Relaxed structures: Fm-3m K2O(111) on I4/mmm Sr2TiO4(001)

6 cells of K2O(111) on 7 of Sr2TiO4(001), with [01-1] along [2-10]; the film is strained by +4.9% and −3.5% in the plane and −0.4% along its normal. The learned potential PET-MAD placed the film on the substrate, for up to three pairs of terminations. DFT then relaxed up to 6 Å on each side of the interface, with the rest of the substrate held and the rest of the film rigid, and the same atoms of each slab alone.

The interface (60 K, 114 O, 42 Sr and 21 Ti atoms), relaxed in r2SCAN+rVV10:
237
Lattice="3.8813 7.7626 0 -11.6439 3.8813 0 0 0 50.4" pbc="T T F"
O -7.769 3.88 7.508
O -3.888 3.88 7.508
O -0.007 3.88 7.508
O -7.769 7.762 7.508
O -3.888 7.762 7.508
O -0.007 7.762 7.508
O 3.874 7.762 7.508
Sr -5.817 1.946 7.675
Sr -1.936 1.946 7.675
Sr -9.698 5.828 7.675
Sr -5.817 5.828 7.675
Sr -1.936 5.828 7.675
Sr 1.946 5.828 7.675
Sr -5.817 9.709 7.675
Ti 0.002 0.004 9.448
Ti -7.76 3.885 9.448
Ti -3.879 3.885 9.448
Ti 0.002 3.885 9.448
Ti -7.76 7.767 9.448
Ti -3.879 7.767 9.448
Ti 0.002 7.767 9.448
O -3.884 1.942 9.46
O -0.003 1.942 9.46
O -9.707 3.882 9.462
O -5.825 3.882 9.462
O -1.944 3.882 9.462
O 1.937 3.882 9.462
O -7.766 5.823 9.46
O -3.884 5.823 9.46
O -0.003 5.823 9.46
O -5.825 7.764 9.462
O -1.944 7.764 9.462
O 1.937 7.764 9.462
O -7.766 9.704 9.46
O -3.884 9.704 9.46
Sr -5.82 1.944 11.307
Sr -1.939 1.944 11.307
Sr -9.702 5.825 11.307
Sr -5.82 5.825 11.307
Sr -1.939 5.825 11.307
Sr 1.942 5.825 11.307
Sr -5.82 9.706 11.307
O -0.005 0.001 11.461
O -7.768 3.882 11.461
O -3.886 3.882 11.461
O -0.005 3.882 11.461
O -7.768 7.763 11.461
O -3.886 7.763 11.461
O -0.005 7.763 11.461
O -5.822 1.941 13.774
O -1.941 1.941 13.774
O -9.703 5.822 13.774
O -5.822 5.822 13.774
O -1.941 5.822 13.774
O 1.941 5.822 13.774
O -5.822 9.703 13.774
Sr 0 0 13.933
Sr -7.763 3.881 13.933
Sr -3.881 3.881 13.933
Sr 0 3.881 13.933
Sr -7.763 7.763 13.933
Sr -3.881 7.763 13.933
Sr 0 7.763 13.933
Ti -5.822 1.941 15.764
O -3.881 1.941 15.764
Ti -1.941 1.941 15.764
O 0 1.941 15.764
O -9.703 3.881 15.764
O -5.822 3.881 15.764
O -1.941 3.881 15.764
O 1.941 3.881 15.764
Ti -9.703 5.822 15.764
O -7.763 5.822 15.764
Ti -5.822 5.822 15.764
O -3.881 5.822 15.764
Ti -1.941 5.822 15.764
O 0 5.822 15.764
Ti 1.941 5.822 15.764
O -5.822 7.763 15.764
O -1.941 7.763 15.764
O 1.941 7.763 15.764
O -7.763 9.703 15.764
Ti -5.822 9.703 15.764
O -3.881 9.703 15.764
Sr 0 0 17.595
Sr -7.763 3.881 17.595
Sr -3.881 3.881 17.595
Sr 0 3.881 17.595
Sr -7.763 7.763 17.595
Sr -3.881 7.763 17.595
Sr 0 7.763 17.595
O -5.822 1.941 17.754
O -1.941 1.941 17.754
O -9.703 5.822 17.754
O -5.822 5.822 17.754
O -1.941 5.822 17.754
O 1.941 5.822 17.754
O -5.822 9.703 17.754
O -0.002 0.012 20.04
O 0.006 7.747 20.045
O -7.742 3.897 20.061
O -3.885 3.912 20.088
O -0.036 3.884 20.068
O -3.884 7.733 20.071
O -7.754 7.756 20.05
Sr -5.804 1.969 20.212
Sr -1.95 1.98 20.215
Sr -9.703 5.821 20.208
Sr -5.803 5.796 20.235
Sr -1.962 5.786 20.236
Sr 1.938 5.798 20.202
Sr -5.797 9.693 20.205
O -3.875 1.935 22.037
O -0.007 1.937 22.049
O -9.709 3.878 22.01
Ti -7.761 7.743 22.03
Ti 0.012 7.729 21.998
O -9.703 7.753 22.028
O -1.928 7.756 22.039
O 1.948 7.752 22.02
O -7.759 9.705 22.016
O -3.869 9.704 22.03
Ti -7.75 11.638 22.006
Ti -7.74 3.885 22.071
O -5.828 3.866 22.105
O -1.947 3.871 22.126
Ti -0.014 3.884 22.091
O -7.764 5.825 22.07
O -3.886 5.823 22.124
O 0.018 5.813 22.06
Ti -3.871 7.732 22.059
O -5.816 7.77 22.064
Ti -3.879 3.917 22.163
Sr -1.865 9.597 23.74
Sr -2.018 1.851 23.802
Sr -9.773 5.796 23.82
Sr 2.043 5.807 23.82
Sr -5.768 9.686 23.77
O -11.639 3.88 24.004
O -7.887 3.877 24.014
O 0.061 3.862 24.032
O -7.788 7.819 23.988
O -3.856 7.846 24.018
O 0.042 7.779 23.981
O -3.932 3.817 24.081
Sr -5.904 5.942 24.068
Sr -1.815 5.894 24.115
K -6.637 3.538 26.2
K -0.903 3.355 26.436
K -10.644 3.567 26.464
K -8.386 7.432 26.456
K 0.588 7.358 26.472
O -6.108 6.002 26.625
O -1.656 5.984 26.628
K -3.964 7.52 26.56
K -3.768 4.409 26.86
O -3.215 1.986 27.39
O -10.463 6.026 27.445
O 2.955 6.018 27.467
O -4.27 9.94 27.579
K -1.669 8.784 28.185
K 0.914 4.747 28.285
K -8.299 4.792 28.305
K -6.36 8.67 28.28
K -1.088 0.826 28.358
K -1.649 5.977 29.832
K -5.812 5.947 29.933
K -3.365 2.313 30.002
K -10.491 6.059 30.12
K -8.567 9.928 30.139
K -4.033 9.915 30.139
O 0.899 4.753 30.938
O -1.638 8.599 30.863
O -0.944 0.853 31.032
O -8.056 4.777 30.964
O -3.616 4.79 31.022
O -6.184 8.571 30.958
K -10.256 3.444 31.866
K -5.728 3.444 31.866
K -1.199 3.444 31.866
K -8.315 7.325 31.866
K -3.787 7.325 31.866
K 0.741 7.325 31.866
K -0.959 0.864 33.688
K -8.075 4.745 33.688
K -3.547 4.745 33.688
K 0.982 4.745 33.688
K -6.134 8.626 33.688
K -1.606 8.626 33.688
O -10.242 3.447 34.599
O -5.714 3.447 34.599
O -1.186 3.447 34.599
O -8.302 7.329 34.599
O -3.774 7.329 34.599
O 0.754 7.329 34.599
K -3.356 2.15 35.509
K -10.471 6.032 35.509
K -5.943 6.032 35.509
K -1.415 6.031 35.509
K -8.531 9.913 35.509
K -4.003 9.913 35.509
K -10.231 3.451 37.33
K -5.703 3.451 37.33
K -1.175 3.451 37.33
K -8.29 7.332 37.33
K -3.762 7.332 37.33
K 0.766 7.332 37.33
O -3.313 2.143 38.227
O -10.429 6.024 38.227
O -5.901 6.024 38.227
O -1.373 6.024 38.227
O -8.489 9.905 38.227
O -3.96 9.905 38.227
K -0.925 0.845 39.13
K -8.041 4.726 39.13
K -3.512 4.726 39.13
K 1.016 4.726 39.13
K -6.1 8.608 39.13
K -1.572 8.608 39.13
K -3.184 2.139 40.94
K -10.3 6.021 40.94
K -5.772 6.021 40.94
K -1.243 6.021 40.94
K -8.359 9.902 40.94
K -3.831 9.902 40.94
O -0.84 0.851 41.845
O -7.956 4.732 41.845
O -3.428 4.732 41.845
O 1.101 4.732 41.845
O -6.015 8.613 41.845
O -1.487 8.613 41.845
K -10.014 3.399 42.894
K -5.485 3.399 42.894
K -0.957 3.399 42.894
K -8.073 7.28 42.894
K -3.545 7.28 42.894
K 0.984 7.28 42.894

The strained slab of Fm-3m K2O(111) alone (60 K and 30 O atoms), relaxed in r2SCAN+rVV10:
90
Lattice="3.8813 7.7626 0 -11.6439 3.8813 0 0 0 30.24" pbc="T T F"
K -10.453 3.485 6.871
K -5.928 3.487 6.869
K -1.39 3.482 6.871
K -8.513 7.367 6.87
K -3.989 7.371 6.869
K 0.547 7.365 6.868
O -3.46 2.156 7.867
O 1.064 2.157 7.867
O -6.051 6.039 7.865
O -1.519 6.037 7.868
O 3.006 6.038 7.868
O -4.112 9.921 7.866
K -1.11 0.865 8.761
K -8.225 4.748 8.761
K -3.693 4.748 8.754
K 0.832 4.749 8.762
K -6.285 8.629 8.761
K -1.752 8.627 8.757
K -3.375 2.164 10.576
K -10.492 6.044 10.576
K -5.961 6.043 10.575
K -1.435 6.044 10.577
K -8.55 9.925 10.577
K -4.021 9.925 10.574
O -0.994 0.862 11.483
O -8.109 4.743 11.481
O -3.582 4.743 11.481
O 0.947 4.744 11.483
O -6.169 8.624 11.482
O -1.641 8.625 11.482
K -10.247 3.439 12.39
K -5.719 3.439 12.39
K -1.191 3.439 12.39
K -8.307 7.32 12.39
K -3.779 7.32 12.39
K 0.75 7.32 12.39
K -0.951 0.859 14.21
K -8.066 4.74 14.21
K -3.538 4.74 14.21
K 0.99 4.74 14.21
K -6.126 8.621 14.21
K -1.598 8.621 14.21
O -10.234 3.442 15.122
O -5.706 3.442 15.122
O -1.178 3.442 15.122
O -8.294 7.324 15.122
O -3.765 7.324 15.122
O 0.763 7.324 15.122
K -3.347 2.145 16.032
K -10.463 6.027 16.032
K -5.935 6.027 16.032
K -1.407 6.027 16.032
K -8.522 9.908 16.032
K -3.994 9.908 16.032
K -10.223 3.446 17.853
K -5.695 3.446 17.853
K -1.166 3.446 17.853
K -8.282 7.327 17.853
K -3.754 7.327 17.853
K 0.774 7.327 17.853
O -3.305 2.138 18.75
O -10.421 6.019 18.75
O -5.893 6.019 18.75
O -1.364 6.019 18.75
O -8.48 9.9 18.75
O -3.952 9.9 18.75
K -0.917 0.84 19.653
K -8.032 4.721 19.653
K -3.504 4.721 19.653
K 1.024 4.721 19.653
K -6.091 8.603 19.653
K -1.563 8.603 19.653
K -3.176 2.135 21.462
K -10.291 6.016 21.462
K -5.763 6.016 21.462
K -1.235 6.016 21.462
K -8.351 9.897 21.462
K -3.822 9.897 21.462
O -0.832 0.846 22.368
O -7.947 4.727 22.368
O -3.419 4.727 22.368
O 1.109 4.727 22.368
O -6.007 8.608 22.368
O -1.478 8.608 22.368
K -10.005 3.394 23.417
K -5.477 3.394 23.417
K -0.949 3.394 23.417
K -8.065 7.275 23.417
K -3.536 7.275 23.417
K 0.992 7.275 23.417
